Relaxed crystal structures

Sc4SbTe3 (Pm-3m), relaxed in r2SCAN+rVV10:
{"group": "Pm-3m", "cell": {"a": 5.856}, "sites": [["Sb", "1a", 0, 0, 0], ["Te", "3c", 0, 0.5, 0.5], ["Sc", "3d", 0.5, 0, 0], ["Sc", "1b", 0.5, 0.5, 0.5]]}

ScNb4Te4 (I4/m), relaxed in r2SCAN+rVV10:
{"group": "I4/m", "cell": {"a": 10.515, "c": 3.612}, "sites": [["Sc", "2a", 0, 0, 0], ["Nb", "8h", 0.3021, 0.3576, 0], ["Te", "8h", 0.0489, 0.282, 0]]}

ScZr3Te4 (P-3m1), relaxed in r2SCAN+rVV10:
{"group": "P-3m1", "cell": {"a": 3.785, "c": 15.523}, "sites": [["Sc", "1a", 0, 0, 0], ["Zr", "2c", 0, 0, 0.2487], ["Zr", "1b", 0, 0, 0.5], ["Te", "2d", "1/3", "2/3", 0.1233], ["Te", "2d", "1/3", "2/3", 0.6252]]}

ScZr3Sb2Te2 (P-3m1), no spin, relaxed in r2SCAN+rVV10:
{"group": "P-3m1", "cell": {"a": 4.039, "c": 14.157}, "sites": [["Sc", "1a", 0, 0, 0], ["Zr", "2c", 0, 0, 0.2527], ["Zr", "1b", 0, 0, 0.5], ["Te", "2d", "1/3", "2/3", 0.124], ["Sb", "2d", "1/3", "2/3", 0.6244]]}

Sc2Zr3Te6 (P-31m), relaxed in r2SCAN+rVV10:
{"group": "P-31m", "cell": {"a": 7.041, "c": 6.839}, "sites": [["Sc", "2c", "1/3", "2/3", 0], ["Zr", "1b", 0, 0, 0.5], ["Zr", "2d", "1/3", "2/3", 0.5], ["Te", "6k", 0.324, 0, 0.2411]]}

ScTe (P4/nmm), relaxed in r2SCAN+rVV10:
{"group": "P4/nmm", "origin": 2, "cell": {"a": 4.019, "c": 6.209}, "sites": [["Sc", "2c", 0.25, 0.25, 0.1799], ["Te", "2c", 0.25, 0.25, 0.7119]]}

YScTe2 (R-3m), relaxed in r2SCAN:
{"group": "R-3m", "cell": {"a": 4.261, "c": 20.894}, "sites": [["Sc", "3a", 0, 0, 0], ["Y", "3b", 0, 0, 0.5], ["Te", "6c", 0, 0, 0.2549]]}

Sc2ZrTe2 (I4/mmm), relaxed in r2SCAN:
{"group": "I4/mmm", "cell": {"a": 3.825, "c": 18.749}, "sites": [["Zr", "2a", 0, 0, 0], ["Sc", "4e", 0, 0, 0.4021], ["Te", "4e", 0, 0, 0.1591]]}

Sc3Te2Se (I4/mmm), relaxed in r2SCAN+rVV10:
{"group": "I4/mmm", "cell": {"a": 4.018, "c": 17.553}, "sites": [["Sc", "2a", 0, 0, 0], ["Se", "2b", 0, 0, 0.5], ["Sc", "4e", 0, 0, 0.3539], ["Te", "4e", 0, 0, 0.1718]]}

CuSc2Te4 (Fd-3m), relaxed in r2SCAN:
{"group": "Fd-3m", "origin": 2, "cell": {"a": 11.728}, "sites": [["Cu", "8a", 0.125, 0.125, 0.125], ["Sc", "16d", 0.5, 0.5, 0.5], ["Te", "32e", 0.2514, 0.2514, 0.2514]]}

Sc3HfTe4 (P-3m1), relaxed in r2SCAN:
{"group": "P-3m1", "cell": {"a": 4.012, "c": 14.342}, "sites": [["Hf", "1a", 0, 0, 0], ["Sc", "2c", 0, 0, 0.2519], ["Sc", "1b", 0, 0, 0.5], ["Te", "2d", "1/3", "2/3", 0.1245], ["Te", "2d", "1/3", "2/3", 0.6242]]}

Sc5Te4Se (I4/mmm), relaxed in r2SCAN+rVV10:
{"group": "I4/mmm", "cell": {"a": 4, "c": 30.39}, "sites": [["Sc", "2a", 0, 0, 0], ["Se", "2b", 0, 0, 0.5], ["Te", "4e", 0, 0, 0.0995], ["Sc", "4e", 0, 0, 0.2147], ["Te", "4e", 0, 0, 0.3104], ["Sc", "4e", 0, 0, 0.4151]]}
